Relaxed structures: LaHCl2

In LaHCl2, a fraction x of the H atoms was replaced by F. Every composition used one cell of 16 atoms with 4 of these sites, and the atoms and the lattice relaxed.

LaHCl2 (Cmcm), relaxed in HSE06+D3 (VASP):
{"group": "Cmcm", "cell": {"a": 4.028, "b": 6.979, "c": 13.17}, "sites": [["Cl", "8f", 0, 0.3331, 0.616], ["H", "4c", 0, 0.3335, 0.25], ["La", "4c", 0, 0.0002, 0.25]]}

LaHCl2 (started in Cmcm), relaxed in rVV10 (our DFT code):
{"group": "P6_3/mmc", "cell": {"a": 4.068, "c": 12.689}, "sites": [["Cl", "4f", "1/3", "2/3", 0.1086], ["H", "2d", "1/3", "2/3", 0.75], ["La", "2b", 0, 0, 0.25]]}

LaHCl2 (started in Cmcm), relaxed in r2SCAN+D3(BJ) (our DFT code):
{"group": "P6_3/mmc", "cell": {"a": 4.035, "c": 12.898}, "sites": [["Cl", "4f", "1/3", "2/3", 0.1123], ["H", "2d", "1/3", "2/3", 0.75], ["La", "2b", 0, 0, 0.25]]}

La4H3FCl8 (Imm2), relaxed in rVV10 (our DFT code):
{"group": "Imm2", "cell": {"a": 4.105, "b": 25.287, "c": 7.127}, "sites": [["Cl", "4d", 0, 0.0715, 0.6587], ["Cl", "4d", 0, 0.1798, 0.3314], ["Cl", "4d", 0, 0.3204, 0.3345], ["Cl", "4d", 0, 0.4287, 0.6743], ["F", "2b", 0, 0.5, 0.3368], ["H", "2a", 0, 0, 0.331], ["H", "4d", 0, 0.2496, 0.6664], ["La", "2a", 0, 0, 0.0057], ["La", "2b", 0, 0.5, 0.9969], ["La", "4d", 0, 0.2503, 0.9996]]}

La4H3FCl8 (Imm2), relaxed in r2SCAN+D3(BJ) (our DFT code):
{"group": "Imm2", "cell": {"a": 4.071, "b": 25.733, "c": 7.068}, "sites": [["Cl", "4d", 0, 0.0696, 0.3415], ["Cl", "4d", 0, 0.1816, 0.6684], ["Cl", "4d", 0, 0.3185, 0.6657], ["Cl", "4d", 0, 0.4306, 0.3256], ["F", "2b", 0, 0.5, 0.663], ["H", "2a", 0, 0, 0.6692], ["H", "4d", 0, 0.2497, 0.3336], ["La", "2a", 0, 0, 0.9943], ["La", "2b", 0, 0.5, 0.003], ["La", "4d", 0, 0.2503, 0.0004]]}

La2HFCl4 (C2/m), relaxed in rVV10 (our DFT code):
{"group": "C2/m", "cell": {"a": 26.227, "b": 4.133, "c": 7.194, "beta": 105.91}, "sites": [["Cl", "4i", 0.054, 0.5, 0.8927], ["Cl", "4i", 0.0541, 0, 0.3814], ["Cl", "4i", 0.1958, 0, 0.5194], ["Cl", "4i", 0.1964, 0.5, 0.0399], ["F", "4i", 0.1258, 0, 0.7886], ["H", "4i", 0.1246, 0.5, 0.2937], ["La", "4i", 0.1247, 0, 0.1271], ["La", "4i", 0.1255, 0.5, 0.6198]]}

La2HFCl4 (C2/m), relaxed in r2SCAN+D3(BJ) (our DFT code):
{"group": "C2/m", "cell": {"a": 26.663, "b": 4.099, "c": 7.135, "beta": 105.5}, "sites": [["Cl", "4i", 0.056, 0.5, 0.2167], ["Cl", "4i", 0.0561, 0, 0.7293], ["Cl", "4i", 0.194, 0, 0.8701], ["Cl", "4i", 0.1943, 0.5, 0.3508], ["F", "4i", 0.1257, 0, 0.4631], ["H", "4i", 0.1247, 0.5, 0.9552], ["La", "4i", 0.1248, 0, 0.1223], ["La", "4i", 0.1254, 0.5, 0.631]]}

La4HF3Cl8 (Imm2), relaxed in rVV10 (our DFT code):
{"group": "Imm2", "cell": {"a": 4.169, "b": 25.174, "c": 7.239}, "sites": [["Cl", "4d", 0, 0.0705, 0.3257], ["Cl", "4d", 0, 0.1782, 0.664], ["Cl", "4d", 0, 0.3216, 0.6698], ["Cl", "4d", 0, 0.4292, 0.3413], ["F", "2a", 0, 0, 0.6628], ["F", "4d", 0, 0.251, 0.3337], ["H", "2b", 0, 0.5, 0.6697], ["La", "2a", 0, 0, 0.0024], ["La", "2b", 0, 0.5, 0.9951], ["La", "4d", 0, 0.2495, 0.0005]]}

La4HF3Cl8 (Imm2), relaxed in r2SCAN+D3(BJ) (our DFT code):
{"group": "Imm2", "cell": {"a": 4.134, "b": 25.668, "c": 7.178}, "sites": [["Cl", "4d", 0, 0.0685, 0.6744], ["Cl", "4d", 0, 0.1803, 0.3354], ["Cl", "4d", 0, 0.3196, 0.3308], ["Cl", "4d", 0, 0.4312, 0.6585], ["F", "2a", 0, 0, 0.3374], ["F", "4d", 0, 0.2507, 0.6664], ["H", "2b", 0, 0.5, 0.3301], ["La", "2a", 0, 0, 0.9976], ["La", "2b", 0, 0.5, 0.0049], ["La", "4d", 0, 0.2496, 0.9996]]}

LaFCl2 (Cmcm), relaxed in HSE06+D3 (VASP):
{"group": "Cmcm", "cell": {"a": 4.157, "b": 7.202, "c": 13.095}, "sites": [["Cl", "8f", 0, 0.3329, 0.6147], ["F", "4c", 0, 0.3338, 0.25], ["La", "4c", 0, 0.0005, 0.25]]}

LaFCl2 (Cmcm), relaxed in rVV10 (our DFT code):
{"group": "Cmcm", "cell": {"a": 4.199, "b": 7.273, "c": 12.576}, "sites": [["Cl", "8f", 0, 0.3333, 0.6073], ["F", "4c", 0, 0.3334, 0.25], ["La", "4c", 0, 0, 0.25]]}

LaFCl2 (started in Cmcm), relaxed in r2SCAN+D3(BJ) (our DFT code):
{"group": "P6_3/mmc", "cell": {"a": 4.164, "c": 12.832}, "sites": [["Cl", "4f", "1/3", "2/3", 0.1115], ["F", "2d", "1/3", "2/3", 0.75], ["La", "2b", 0, 0, 0.25]]}
